Relaxed structures from a DFT study of the reaction AsH2* → AsH* + H* (decomposition of an adsorbed fragment; the group's H moves to a surface As atom that is three or more bonds from its site, and its As atom bonds to a surface Ga atom that is two bonds from its site) at a threefold atom at the trench's edge and the dimer atom that it bears (Ga-AsH2 and As-H) on otherwise clean GaAs(001)-β2(2×4)

They can include metastable forms and reference structures, such as a clean host or a free molecule. Learned potentials proposed many of the starting structures, and made any amorphous part.

A slab (As57Ga44H27), relaxed in r2SCAN+rVV10 with the first 56 atoms held:
128
Lattice="15.9741 0 0 0 15.9741 0 0 0 22.5" pbc="T T F"
H 0.833 0 6
H 3.16 0 6
H 7.154 0 6
H 8.82 0 6
H 11.147 0 6
H 15.141 0 6
H 3.16 3.994 6
H 4.827 3.994 6
H 7.154 3.994 6
H 11.147 3.994 6
H 12.814 3.994 6
H 15.141 3.994 6
H 0.833 7.987 6
H 3.16 7.987 6
H 7.154 7.987 6
H 8.82 7.987 6
H 11.147 7.987 6
H 15.141 7.987 6
H 3.16 11.981 6
H 4.827 11.981 6
H 7.154 11.981 6
H 11.147 11.981 6
H 12.814 11.981 6
H 15.141 11.981 6
As 1.997 0 6.994
As 5.99 0 6.994
As 9.984 0 6.994
As 13.977 0 6.994
As 1.997 3.994 6.994
As 5.99 3.994 6.994
As 9.984 3.994 6.994
As 13.977 3.994 6.994
As 1.997 7.987 6.994
As 5.99 7.987 6.994
As 9.984 7.987 6.994
As 13.977 7.987 6.994
As 1.997 11.981 6.994
As 5.99 11.981 6.994
As 9.984 11.981 6.994
As 13.977 11.981 6.994
Ga 1.997 1.997 8.406
Ga 5.99 1.997 8.406
Ga 9.984 1.997 8.406
Ga 13.977 1.997 8.406
Ga 1.997 5.99 8.406
Ga 5.99 5.99 8.406
Ga 9.984 5.99 8.406
Ga 13.977 5.99 8.406
Ga 1.997 9.984 8.406
Ga 5.99 9.984 8.406
Ga 9.984 9.984 8.406
Ga 13.977 9.984 8.406
Ga 1.997 13.977 8.406
Ga 5.99 13.977 8.406
Ga 9.984 13.977 8.406
Ga 13.977 13.977 8.406
As 4.013 2.006 9.806
As 11.974 1.962 9.758
As 0.047 2.078 9.76
As 8.005 2.087 9.808
As 8.002 5.905 9.802
As 4.014 5.979 9.81
As 4.013 10 9.805
As 8.006 10.046 9.811
As 11.975 9.952 9.756
As 0.048 10.06 9.76
As 8.004 13.896 9.806
As 4.014 13.968 9.811
As 12.047 5.988 9.913
As 15.954 5.952 9.898
As 15.957 13.941 9.896
As 12.048 13.978 9.901
Ga 8.06 0.005 11.067
Ga 4.065 7.992 11.146
Ga 8.079 7.963 11.085
Ga 4.076 0.001 11.158
Ga 12.334 0.071 11.224
Ga 15.78 0.106 11.16
Ga 12.3 8.073 11.241
Ga 15.767 8.089 11.164
Ga 12.167 3.872 11.292
Ga 4.091 3.99 11.283
Ga 12.211 11.878 11.261
Ga 15.914 11.909 11.345
Ga 4.099 11.983 11.289
Ga 8.054 11.972 11.34
Ga 15.9 3.92 11.352
Ga 8.07 4.007 11.358
As 1.941 8.006 12.45
As 6.08 7.997 12.449
As 10.141 7.952 12.433
As 10.151 15.97 12.415
As 1.949 0.014 12.451
As 6.09 0.002 12.461
As 14.075 0.725 12.817
As 14.027 3.267 12.821
As 2.082 3.987 12.761
As 6.06 3.972 12.829
As 10.075 3.992 12.765
As 14.066 8.725 12.821
As 14.036 11.266 12.812
As 2.088 11.984 12.76
As 6.066 11.986 12.839
As 10.092 11.983 12.765
Ga 2.684 1.85 13.824
Ga 9.496 1.852 13.796
Ga 2.635 6.141 13.802
Ga 2.673 9.847 13.817
Ga 9.515 9.838 13.781
Ga 2.671 14.134 13.805
Ga 9.469 14.126 13.798
Ga 5.942 6.166 14.031
Ga 6.083 1.783 14.111
Ga 10.19 6.121 14.071
Ga 6.056 9.789 14.086
Ga 6.078 14.185 14.1
As 8.062 6.828 15.196
As 12.241 6.14 15.372
As 4.138 1.246 15.615
As 8.045 1.255 15.603
As 4.096 6.734 15.602
As 4.128 9.245 15.61
As 8.037 9.282 15.586
As 4.13 14.712 15.602
As 8.031 14.719 15.609
H 11.771 7.361 16.152
H 11.62 5.196 16.394
H 8.039 6.381 16.639

A slab (As57Ga44H27), relaxed in r2SCAN+rVV10 with the first 56 atoms held:
128
Lattice="15.9741 0 0 0 15.9741 0 0 0 22.5" pbc="T T F"
H 0.833 0 6
H 3.16 0 6
H 7.154 0 6
H 8.82 0 6
H 11.147 0 6
H 15.141 0 6
H 3.16 3.994 6
H 4.827 3.994 6
H 7.154 3.994 6
H 11.147 3.994 6
H 12.814 3.994 6
H 15.141 3.994 6
H 0.833 7.987 6
H 3.16 7.987 6
H 7.154 7.987 6
H 8.82 7.987 6
H 11.147 7.987 6
H 15.141 7.987 6
H 3.16 11.981 6
H 4.827 11.981 6
H 7.154 11.981 6
H 11.147 11.981 6
H 12.814 11.981 6
H 15.141 11.981 6
As 1.997 0 6.994
As 5.99 0 6.994
As 9.984 0 6.994
As 13.977 0 6.994
As 1.997 3.994 6.994
As 5.99 3.994 6.994
As 9.984 3.994 6.994
As 13.977 3.994 6.994
As 1.997 7.987 6.994
As 5.99 7.987 6.994
As 9.984 7.987 6.994
As 13.977 7.987 6.994
As 1.997 11.981 6.994
As 5.99 11.981 6.994
As 9.984 11.981 6.994
As 13.977 11.981 6.994
Ga 1.997 1.997 8.406
Ga 5.99 1.997 8.406
Ga 9.984 1.997 8.406
Ga 13.977 1.997 8.406
Ga 1.997 5.99 8.406
Ga 5.99 5.99 8.406
Ga 9.984 5.99 8.406
Ga 13.977 5.99 8.406
Ga 1.997 9.984 8.406
Ga 5.99 9.984 8.406
Ga 9.984 9.984 8.406
Ga 13.977 9.984 8.406
Ga 1.997 13.977 8.406
Ga 5.99 13.977 8.406
Ga 9.984 13.977 8.406
Ga 13.977 13.977 8.406
As 4.013 1.998 9.811
As 11.97 1.963 9.769
As 0.054 2.054 9.759
As 8.02 2.1 9.842
As 7.992 5.89 9.789
As 4.011 5.982 9.81
As 4.009 9.998 9.801
As 11.975 9.97 9.757
As 0.046 10.067 9.75
As 7.992 10.082 9.79
As 8.019 13.859 9.838
As 4.014 13.965 9.808
As 12.045 6.026 9.901
As 15.959 5.973 9.885
As 15.956 13.924 9.896
As 12.049 13.956 9.908
Ga 7.992 7.984 11.003
Ga 8.075 15.962 11.064
Ga 12.284 0.047 11.221
Ga 15.831 0.074 11.163
Ga 11.945 3.93 11.247
Ga 4.05 7.996 11.15
Ga 15.742 8.11 11.159
Ga 4.1 15.965 11.159
Ga 0.166 3.946 11.287
Ga 4.134 3.988 11.272
Ga 12.212 8.099 11.272
Ga 12.146 11.866 11.336
Ga 4.122 11.978 11.289
Ga 8.108 4.045 11.413
Ga 8.127 11.922 11.431
Ga 15.909 11.895 11.36
As 9.994 8.014 12.296
As 14.048 3.158 12.427
As 1.915 8.019 12.432
As 6.05 8.004 12.447
As 10.152 15.955 12.444
As 1.973 15.968 12.465
As 6.108 15.964 12.468
As 2.096 11.975 12.749
As 14.079 0.68 12.8
As 2.149 3.984 12.802
As 6.07 3.975 12.848
As 14.042 8.715 12.81
As 14.034 11.251 12.823
As 6.074 11.966 12.846
As 10.103 4.1 12.93
As 10.133 11.821 12.911
Ga 2.707 1.818 13.843
Ga 9.531 1.861 13.822
Ga 2.611 6.185 13.811
Ga 2.648 9.843 13.828
Ga 9.544 14.036 13.801
Ga 2.692 14.101 13.816
H 14.023 3.618 13.866
Ga 5.899 6.178 14.035
Ga 6.105 1.773 14.113
Ga 10.172 6.441 14.136
Ga 6.069 9.781 14.114
Ga 6.107 14.158 14.096
Ga 9.975 9.53 14.221
As 7.965 6.853 15.22
As 11.682 7.999 15.374
As 4.161 1.231 15.628
As 8.062 1.231 15.603
As 4.049 6.739 15.618
As 4.088 9.247 15.611
As 7.955 9.292 15.624
As 4.153 14.697 15.602
As 8.068 14.695 15.581
H 7.978 6.326 16.636
H 10.845 7.907 16.651

A slab (As57Ga44H27), relaxed in r2SCAN+rVV10 with the first 56 atoms held:
128
Lattice="15.9741 0 0 0 15.9741 0 0 0 22.5" pbc="T T F"
H 0.833 0 6
H 3.16 0 6
H 7.154 0 6
H 8.82 0 6
H 11.147 0 6
H 15.141 0 6
H 3.16 3.994 6
H 4.827 3.994 6
H 7.154 3.994 6
H 11.147 3.994 6
H 12.814 3.994 6
H 15.141 3.994 6
H 0.833 7.987 6
H 3.16 7.987 6
H 7.154 7.987 6
H 8.82 7.987 6
H 11.147 7.987 6
H 15.141 7.987 6
H 3.16 11.981 6
H 4.827 11.981 6
H 7.154 11.981 6
H 11.147 11.981 6
H 12.814 11.981 6
H 15.141 11.981 6
As 1.997 0 6.994
As 5.99 0 6.994
As 9.984 0 6.994
As 13.977 0 6.994
As 1.997 3.994 6.994
As 5.99 3.994 6.994
As 9.984 3.994 6.994
As 13.977 3.994 6.994
As 1.997 7.987 6.994
As 5.99 7.987 6.994
As 9.984 7.987 6.994
As 13.977 7.987 6.994
As 1.997 11.981 6.994
As 5.99 11.981 6.994
As 9.984 11.981 6.994
As 13.977 11.981 6.994
Ga 1.997 1.997 8.406
Ga 5.99 1.997 8.406
Ga 9.984 1.997 8.406
Ga 13.977 1.997 8.406
Ga 1.997 5.99 8.406
Ga 5.99 5.99 8.406
Ga 9.984 5.99 8.406
Ga 13.977 5.99 8.406
Ga 1.997 9.984 8.406
Ga 5.99 9.984 8.406
Ga 9.984 9.984 8.406
Ga 13.977 9.984 8.406
Ga 1.997 13.977 8.406
Ga 5.99 13.977 8.406
Ga 9.984 13.977 8.406
Ga 13.977 13.977 8.406
As 0.053 10.102 9.738
As 4.013 1.998 9.804
As 11.973 1.974 9.769
As 0.046 2.073 9.756
As 8.018 2.1 9.838
As 7.991 5.882 9.789
As 4.009 5.979 9.809
As 4.007 10 9.805
As 11.972 9.981 9.769
As 7.993 10.082 9.795
As 8.02 13.861 9.842
As 4.015 13.971 9.808
As 15.959 5.913 9.883
As 12.045 5.95 9.903
As 12.047 13.976 9.912
As 15.958 13.956 9.893
Ga 7.969 7.976 10.994
Ga 15.957 8.073 11.041
Ga 4.054 7.993 11.145
Ga 8.08 15.967 11.069
Ga 12.318 0.077 11.232
Ga 15.788 0.112 11.173
Ga 12.015 8.029 11.194
Ga 4.094 15.972 11.163
Ga 12.151 3.866 11.343
Ga 4.11 3.981 11.272
Ga 12.097 11.898 11.337
Ga 15.959 11.942 11.346
Ga 4.13 11.987 11.285
Ga 15.916 3.892 11.37
Ga 8.12 4.037 11.418
Ga 8.125 11.926 11.436
As 9.924 7.984 12.368
As 14.047 8.855 12.401
As 10.16 15.968 12.438
As 1.96 0.015 12.452
As 1.947 8.012 12.481
As 6.04 7.998 12.454
As 6.106 15.967 12.466
As 2.095 3.969 12.749
As 14.076 0.724 12.821
As 14.04 3.261 12.834
As 6.06 3.967 12.834
As 14.049 11.311 12.8
As 2.108 11.998 12.755
As 10.129 4.076 12.9
As 10.122 11.821 12.941
As 6.071 11.971 12.853
Ga 2.694 1.842 13.835
Ga 9.53 1.868 13.829
Ga 2.596 6.111 13.814
H 14.274 8.363 13.807
Ga 2.649 9.875 13.843
Ga 2.687 14.143 13.813
Ga 9.541 14.062 13.8
Ga 5.867 6.157 14.026
Ga 6.099 1.774 14.115
Ga 6.057 9.781 14.112
Ga 6.101 14.171 14.102
Ga 10.116 6.34 14.163
Ga 9.955 9.509 14.272
H 12.56 7.879 14.566
As 7.913 6.828 15.234
As 4.15 1.244 15.622
As 8.056 1.233 15.606
As 4.022 6.728 15.611
As 11.452 7.892 15.599
As 4.077 9.24 15.616
As 7.915 9.27 15.647
As 4.146 14.71 15.606
As 8.064 14.697 15.585
H 7.903 6.305 16.651
